Relaxed structures from a DFT study of B on C's site at the 30° Shockley partial in C (Fd-3m)

They can include metastable forms and reference structures, such as a clean host or a free molecule. Learned potentials proposed many of the starting structures, and made any amorphous part.

The defect in the dipole's cell (BC575, charge -1), relaxed in r2SCAN:
576
Lattice="13.4648 -12.3769 0.6472 12.7765 12.3769 -0.4994 0 0 10.0687" pbc="T T T"
C 7.856 5.919 -0.176
C 10.813 3.852 -0.057
C 16.621 4.381 -0.077
C 12.256 5.909 -0.053
C 16.61 5.913 -0.087
C 9.328 6.431 -0.109
C 18.055 6.433 -0.129
C 9.341 7.982 -0.091
C 9.402 1.783 -0.024
C 13.776 1.8 0.011
C 10.849 2.31 -0.017
C 15.212 2.319 -0.012
C 15.181 3.859 -0.044
C 12.268 4.368 -0.045
C 13.711 6.421 -0.049
C 13.719 7.961 -0.035
C 10.817 8.487 -0.041
C 15.17 8.471 -0.044
C 10.857 10.03 0.009
C 15.193 10.01 -0.007
C 12.331 10.545 0.034
C 8.116 -0.292 0.133
C 12.399 -0.262 0.085
C 9.508 0.238 0.076
C 13.831 0.256 0.065
C 8.142 -1.853 0.206
C 18.379 -4.362 0.308
C 6.736 -3.941 0.311
C 6.735 -2.455 0.303
C 5.279 -4.428 0.374
C 19.853 -3.829 0.379
C 19.848 -2.255 0.359
C 3.851 -1.86 0.468
C 21.374 -1.77 0.601
C 3.885 -0.281 0.56
C 2.504 0.251 0.624
C 2.628 1.815 0.742
C 25.882 -0.263 0.765
C 24.465 0.265 0.8
C 4.129 2.317 0.805
C 21.505 -0.218 0.861
C 4.161 3.864 0.864
C 21.668 2.386 0.989
C 21.682 3.911 1.007
C 5.644 4.359 0.978
C 7.121 6.446 1.045
C 20.228 1.907 1.11
C 8.607 3.843 1.139
C 18.787 4.417 1.111
C 18.781 5.934 1.108
C 6.026 -0.436 1.201
C 7.183 1.745 1.155
C 15.949 1.81 1.249
C 8.639 2.295 1.187
C 17.377 2.339 1.201
C 13.003 3.854 1.224
C 17.351 3.878 1.171
C 10.07 4.365 1.179
C 14.45 4.37 1.214
C 10.062 5.913 1.168
C 14.438 5.908 1.205
C 11.527 6.425 1.2
C 15.885 6.422 1.185
C 11.538 7.969 1.218
C 15.889 7.954 1.194
C 13.001 8.479 1.235
C 14.576 -0.256 1.335
C 18.887 -0.208 1.314
C 11.658 0.251 1.333
C 16.004 0.265 1.308
C 11.594 1.795 1.267
C 13.037 2.313 1.258
C 13.036 10.023 1.278
C 14.493 10.537 1.28
C 11.75 -10.542 1.384
C 13.206 -10.028 1.386
C 13.239 -8.485 1.429
C 14.702 -7.975 1.447
C 13.234 -3.859 1.441
C 13.2 -2.318 1.408
C 10.288 -1.815 1.418
C 14.642 -1.801 1.4
C 10.227 -0.272 1.361
C 7.346 0.203 1.351
C 10.35 -7.96 1.47
C 10.354 -6.427 1.48
C 14.713 -6.43 1.465
C 11.801 -5.913 1.46
C 16.177 -5.919 1.497
C 11.788 -4.375 1.451
C 16.168 -4.371 1.487
C 8.886 -3.882 1.496
C 17.631 -3.849 1.527
C 8.861 -2.345 1.464
C 17.598 -2.301 1.479
C 6.009 -1.909 1.55
C 19.055 -1.751 1.511
C 20.212 0.433 1.452
C 19.118 -6.451 1.62
C 7.456 -5.935 1.56
C 7.45 -4.416 1.556
C 20.595 -4.364 1.687
C 4.557 -3.916 1.657
C 4.572 -2.393 1.672
C 22.078 -3.868 1.8
C 4.738 0.213 1.794
C 22.109 -2.321 1.857
C 23.613 -1.82 1.921
C 1.785 -0.271 1.864
C 0.367 0.258 1.9
C 23.739 -0.255 2.038
C 22.355 0.275 2.098
C 4.865 1.766 2.059
C 22.388 1.854 2.194
C 6.385 2.248 2.304
C 6.385 3.824 2.287
C 20.959 4.423 2.291
C 7.856 5.92 2.342
C 19.505 2.45 2.361
C 19.502 3.938 2.353
C 7.858 4.355 2.357
C 16.623 4.381 2.441
C 16.611 5.914 2.431
C 9.328 6.432 2.408
C 18.057 6.434 2.389
C 9.339 7.985 2.427
C 18.123 0.286 2.534
C 9.394 1.782 2.497
C 13.778 1.8 2.528
C 18.097 1.848 2.46
C 10.845 2.308 2.502
C 15.214 2.319 2.505
C 10.812 3.851 2.461
C 15.183 3.859 2.473
C 12.267 4.367 2.473
C 12.256 5.909 2.464
C 13.712 6.422 2.468
C 13.721 7.963 2.482
C 10.815 8.488 2.477
C 15.175 8.473 2.473
C 10.852 10.032 2.528
C 15.206 10.015 2.508
C 13.913 -10.551 2.631
C 12.405 -0.261 2.601
C 16.728 -0.243 2.591
C 9.469 0.24 2.607
C 13.836 0.256 2.582
C 12.325 10.546 2.553
C 11.048 -10.016 2.67
C 15.386 -10.036 2.655
C 11.07 -8.476 2.707
C 15.423 -8.492 2.706
C 12.52 -7.967 2.699
C 12.528 -6.427 2.714
C 13.982 -5.915 2.718
C 9.617 -4.387 2.742
C 13.971 -4.373 2.71
C 11.057 -3.865 2.71
C 15.425 -3.857 2.722
C 11.026 -2.325 2.678
C 15.389 -2.315 2.683
C 8.119 -1.835 2.728
C 12.461 -1.805 2.655
C 16.835 -1.788 2.69
C 8.025 -0.301 2.661
C 16.899 -7.988 2.756
C 8.183 -6.437 2.794
C 16.911 -6.436 2.775
C 9.628 -5.918 2.752
C 18.383 -5.924 2.841
C 18.381 -4.361 2.825
C 6.717 -3.898 2.833
C 6.701 -2.353 2.824
C 5.277 -4.419 2.892
C 19.858 -3.832 2.895
C 19.86 -2.263 2.875
C 3.886 -1.859 2.982
C 21.397 -1.779 3.109
C 3.99 -0.301 3.065
C 2.552 0.246 3.123
C 20.27 0.429 3.176
C 25.87 -0.263 3.29
C 21.585 -0.223 3.317
C 24.45 0.266 3.325
C 2.64 1.811 3.254
C 4.134 2.31 3.317
C 4.164 3.861 3.378
C 20.255 1.902 3.539
C 21.678 2.394 3.49
C 21.686 3.914 3.519
C 5.645 4.358 3.494
C 18.787 4.414 3.636
C 18.781 5.933 3.63
C 7.121 6.447 3.563
C 7.161 1.738 3.682
C 8.632 2.29 3.707
C 17.376 2.34 3.725
C 8.603 3.841 3.657
C 13.004 3.854 3.741
C 17.351 3.878 3.693
C 10.069 4.364 3.696
C 14.45 4.37 3.731
C 10.061 5.912 3.685
C 14.437 5.907 3.722
C 11.526 6.424 3.716
C 15.884 6.421 3.702
C 11.538 7.968 3.734
C 15.887 7.952 3.713
C 18.967 -0.205 3.766
C 11.662 0.251 3.843
C 16.001 0.265 3.833
C 11.595 1.795 3.782
C 15.948 1.81 3.771
C 13.038 2.313 3.775
C 13.002 8.479 3.751
C 13.037 10.022 3.792
C 14.496 10.537 3.792
C 11.746 -10.543 3.905
C 13.204 -10.027 3.906
C 13.238 -8.484 3.947
C 13.2 -2.318 3.926
C 10.29 -1.815 3.929
C 14.642 -1.8 3.919
C 10.234 -0.27 3.868
C 14.574 -0.256 3.857
C 7.27 0.202 3.936
C 10.352 -7.958 3.986
C 14.701 -7.973 3.964
C 10.355 -6.426 3.997
C 14.713 -6.429 3.983
C 11.801 -5.913 3.978
C 16.178 -5.917 4.014
C 11.789 -4.375 3.969
C 16.17 -4.368 4.004
C 8.887 -3.883 4.007
C 13.234 -3.859 3.959
C 17.635 -3.845 4.043
C 8.863 -2.345 3.976
C 17.607 -2.293 3.994
C 19.079 -1.742 4.019
C 19.118 -6.451 4.137
C 7.456 -5.936 4.069
C 7.451 -4.417 4.062
C 20.594 -4.362 4.206
C 4.552 -3.919 4.179
C 4.562 -2.4 4.208
C 5.983 -1.905 4.161
C 22.076 -3.865 4.32
C 22.106 -2.315 4.381
C 23.602 -1.816 4.443
C 1.796 -0.272 4.369
C 4.658 0.22 4.378
C 0.377 0.258 4.405
C 5.97 -0.433 4.525
C 23.696 -0.251 4.57
C 22.259 0.292 4.627
C 4.843 1.775 4.588
C 22.355 1.851 4.715
C 6.378 2.26 4.824
C 6.381 3.828 4.805
C 20.961 4.415 4.807
C 19.538 2.354 4.875
C 19.52 3.896 4.864
C 7.857 4.356 4.875
C 7.856 5.92 4.859
C 16.61 5.913 4.948
C 9.328 6.431 4.925
C 18.055 6.433 4.905
C 9.341 7.983 4.943
C 18.209 0.293 5.04
C 9.402 1.783 5.011
C 13.777 1.8 5.046
C 18.12 1.83 4.972
C 10.849 2.31 5.017
C 15.213 2.32 5.023
C 10.813 3.852 4.978
C 15.182 3.859 4.99
C 12.267 4.368 4.99
C 16.621 4.381 4.958
C 12.256 5.909 4.981
C 13.711 6.421 4.985
C 13.719 7.961 5
C 10.817 8.487 4.992
C 15.169 8.471 4.991
C 10.856 10.031 5.043
C 15.193 10.01 5.027
C 13.917 -10.551 5.144
C 12.399 -0.262 5.119
C 16.766 -0.244 5.092
C 9.508 0.238 5.111
C 13.831 0.256 5.099
C 12.33 10.546 5.066
C 11.035 -10.021 5.19
C 15.389 -10.037 5.17
C 11.065 -8.479 5.226
C 15.425 -8.493 5.221
C 12.518 -7.968 5.216
C 12.527 -6.427 5.231
C 13.982 -5.915 5.236
C 13.972 -4.372 5.227
C 11.055 -3.865 5.227
C 15.427 -3.856 5.239
C 11.023 -2.325 5.195
C 15.393 -2.313 5.199
C 8.142 -1.853 5.24
C 12.458 -1.805 5.172
C 16.844 -1.786 5.204
C 8.116 -0.292 5.168
C 16.9 -7.99 5.271
C 8.181 -6.437 5.311
C 16.912 -6.436 5.291
C 9.627 -5.919 5.269
C 9.615 -4.386 5.259
C 18.381 -4.359 5.343
C 6.736 -3.941 5.346
C 6.735 -2.455 5.337
C 18.383 -5.924 5.358
C 5.279 -4.428 5.408
C 19.855 -3.827 5.413
C 19.855 -2.251 5.398
C 3.851 -1.859 5.502
C 21.379 -1.769 5.638
C 3.885 -0.281 5.594
C 2.504 0.251 5.658
C 25.881 -0.263 5.795
C 24.465 0.266 5.831
C 2.628 1.815 5.777
C 4.129 2.317 5.839
C 21.512 -0.216 5.89
C 4.161 3.864 5.898
C 21.666 2.384 6.027
C 21.682 3.909 6.042
C 5.643 4.359 6.012
C 20.23 1.9 6.143
C 18.788 4.415 6.143
C 18.782 5.932 6.139
C 7.121 6.447 6.08
C 6.026 -0.436 6.236
C 7.183 1.745 6.189
C 8.639 2.296 6.222
C 17.38 2.338 6.238
C 8.607 3.844 6.174
C 17.353 3.876 6.204
C 10.07 4.366 6.213
C 14.45 4.37 6.249
C 10.062 5.914 6.203
C 14.438 5.908 6.239
C 11.526 6.425 6.234
C 15.885 6.422 6.219
C 15.889 7.954 6.229
C 18.9 -0.205 6.344
C 16.01 0.266 6.341
C 11.594 1.795 6.301
C 15.952 1.81 6.283
C 13.037 2.313 6.293
C 13.004 3.854 6.259
C 11.538 7.97 6.252
C 13.001 8.48 6.269
C 13.035 10.023 6.312
C 14.492 10.537 6.314
C 11.749 -10.542 6.418
C 13.206 -10.028 6.42
C 13.201 -2.318 6.442
C 14.644 -1.8 6.433
C 10.228 -0.272 6.395
C 14.579 -0.256 6.367
C 7.346 0.203 6.386
C 11.659 0.251 6.368
C 13.239 -8.485 6.464
C 10.35 -7.96 6.504
C 14.702 -7.974 6.481
C 10.354 -6.427 6.514
C 14.713 -6.43 6.499
C 11.801 -5.913 6.494
C 16.177 -5.919 6.531
C 11.789 -4.375 6.485
C 16.168 -4.37 6.521
C 8.886 -3.882 6.53
C 13.235 -3.859 6.475
C 8.861 -2.345 6.498
C 17.601 -2.298 6.513
C 10.288 -1.815 6.452
C 19.057 -1.746 6.546
C 20.225 0.428 6.464
C 7.456 -5.935 6.593
C 7.451 -4.416 6.59
C 17.631 -3.847 6.561
C 6.009 -1.909 6.584
C 19.118 -6.451 6.654
C 20.595 -4.362 6.722
C 4.557 -3.916 6.691
C 4.572 -2.393 6.706
C 22.08 -3.868 6.834
C 4.737 0.213 6.828
C 22.113 -2.324 6.894
C 1.784 -0.271 6.898
C 0.366 0.258 6.934
C 23.615 -1.819 6.955
C 23.747 -0.254 7.068
C 22.364 0.269 7.133
C 4.864 1.766 7.093
C 22.385 1.851 7.232
C 6.385 2.248 7.338
C 6.385 3.824 7.321
C 20.959 4.424 7.325
C 19.51 2.452 7.4
C 19.501 3.938 7.384
C 7.858 4.356 7.392
C 7.856 5.92 7.376
C 9.328 6.432 7.443
C 18.057 6.432 7.422
C 9.394 1.782 7.531
C 18.103 1.846 7.496
C 10.846 2.308 7.536
C 15.216 2.319 7.54
C 10.812 3.851 7.495
C 15.184 3.859 7.507
C 12.267 4.367 7.507
C 16.624 4.38 7.475
C 12.256 5.909 7.498
C 16.612 5.913 7.465
C 13.712 6.422 7.502
C 9.34 7.985 7.462
C 13.721 7.963 7.517
C 10.815 8.489 7.512
C 15.175 8.473 7.507
C 15.205 10.015 7.542
C 12.406 -0.261 7.635
C 16.731 -0.242 7.623
C 9.469 0.24 7.641
C 13.838 0.256 7.615
C 18.131 0.28 7.576
C 13.78 1.8 7.562
C 10.853 10.033 7.562
C 12.325 10.546 7.588
C 13.912 -10.551 7.665
C 11.044 -10.016 7.706
C 15.385 -10.036 7.69
C 11.07 -8.476 7.742
C 15.423 -8.493 7.74
C 12.52 -7.967 7.733
C 12.528 -6.427 7.748
C 13.971 -4.373 7.744
C 11.057 -3.864 7.744
C 11.026 -2.325 7.712
C 15.389 -2.315 7.717
C 12.461 -1.805 7.689
C 16.835 -1.79 7.724
C 8.025 -0.301 7.696
C 16.898 -7.988 7.79
C 8.184 -6.437 7.828
C 16.911 -6.437 7.809
C 9.628 -5.917 7.786
C 13.982 -5.915 7.753
C 9.618 -4.387 7.776
C 15.424 -3.858 7.756
C 8.119 -1.835 7.762
C 18.382 -5.924 7.875
C 5.277 -4.42 7.926
C 18.38 -4.362 7.86
C 6.717 -3.899 7.867
C 19.856 -3.828 7.929
C 6.701 -2.354 7.858
C 19.858 -2.259 7.913
C 3.886 -1.859 8.017
C 21.411 -1.779 8.146
C 3.99 -0.301 8.099
C 2.551 0.246 8.158
B 20.264 0.419 8.22
C 25.87 -0.262 8.325
C 21.626 -0.248 8.35
C 2.64 1.811 8.288
C 24.452 0.266 8.361
C 4.134 2.31 8.351
C 4.164 3.861 8.412
C 21.673 2.403 8.528
C 5.645 4.358 8.528
C 20.252 1.935 8.592
C 21.692 3.919 8.554
C 7.12 6.448 8.597
C 7.161 1.738 8.716
C 8.632 2.29 8.741
C 8.603 3.841 8.692
C 17.352 3.877 8.727
C 10.069 4.364 8.731
C 18.787 4.414 8.671
C 10.061 5.912 8.72
C 18.782 5.932 8.665
C 15.884 6.421 8.736
C 15.887 7.952 8.747
C 18.937 -0.228 8.838
C 11.596 1.795 8.816
C 15.949 1.81 8.805
C 13.038 2.313 8.809
C 17.378 2.338 8.759
C 13.004 3.854 8.775
C 14.45 4.369 8.765
C 14.438 5.907 8.756
C 11.527 6.424 8.751
C 11.538 7.968 8.769
C 13.002 8.479 8.785
C 13.037 10.022 8.826
C 14.496 10.537 8.827
C 11.745 -10.543 8.939
C 13.203 -10.027 8.94
C 10.235 -0.27 8.902
C 14.575 -0.256 8.892
C 11.662 0.251 8.877
C 16.002 0.264 8.867
C 13.238 -8.485 8.982
C 10.353 -7.953 9.02
C 14.701 -7.974 8.999
C 10.357 -6.424 9.031
C 14.712 -6.431 9.017
C 11.802 -5.911 9.012
C 16.175 -5.919 9.048
C 11.789 -4.374 9.003
C 16.167 -4.373 9.038
C 8.887 -3.882 9.041
C 13.234 -3.859 8.993
C 8.863 -2.345 9.01
C 13.2 -2.318 8.96
C 17.601 -2.306 9.03
C 10.29 -1.815 8.964
C 14.642 -1.801 8.953
C 7.27 0.202 8.97
C 7.456 -5.936 9.103
C 7.451 -4.417 9.097
C 17.629 -3.851 9.077
C 19.059 -1.752 9.057
C 19.118 -6.451 9.171
C 20.594 -4.361 9.24
C 4.553 -3.919 9.213
C 4.562 -2.4 9.242
C 5.983 -1.906 9.195
C 22.076 -3.866 9.357
C 22.107 -2.317 9.415
C 1.795 -0.272 9.404
C 4.658 0.219 9.412
C 0.376 0.258 9.441
C 23.604 -1.815 9.481
C 5.97 -0.433 9.559
C 23.702 -0.25 9.614
C 4.843 1.775 9.622
C 22.266 0.288 9.657
C 22.356 1.852 9.745
C 6.381 3.828 9.839
C 20.961 4.418 9.842
C 6.378 2.26 9.858
C 19.536 2.365 9.908
C 19.517 3.902 9.908
C 7.858 4.356 9.909
C 18.119 1.829 10.007
C 16.759 -0.244 10.136
C 18.196 0.286 10.078
C 13.917 -10.551 10.179
C 11.034 -10.02 10.224
C 15.388 -10.037 10.204
C 11.023 -2.324 10.23
C 15.391 -2.314 10.234
C 12.459 -1.805 10.207
C 16.84 -1.79 10.239
C 11.065 -8.478 10.26
C 15.425 -8.493 10.255
C 12.518 -7.968 10.251
C 16.899 -7.99 10.306
C 8.181 -6.435 10.346
C 12.527 -6.427 10.266
C 16.911 -6.438 10.325
C 9.627 -5.917 10.303
C 13.982 -5.915 10.27
C 9.615 -4.385 10.294
C 13.971 -4.373 10.262
C 11.055 -3.864 10.262
C 15.425 -3.858 10.274
C 18.382 -5.925 10.393
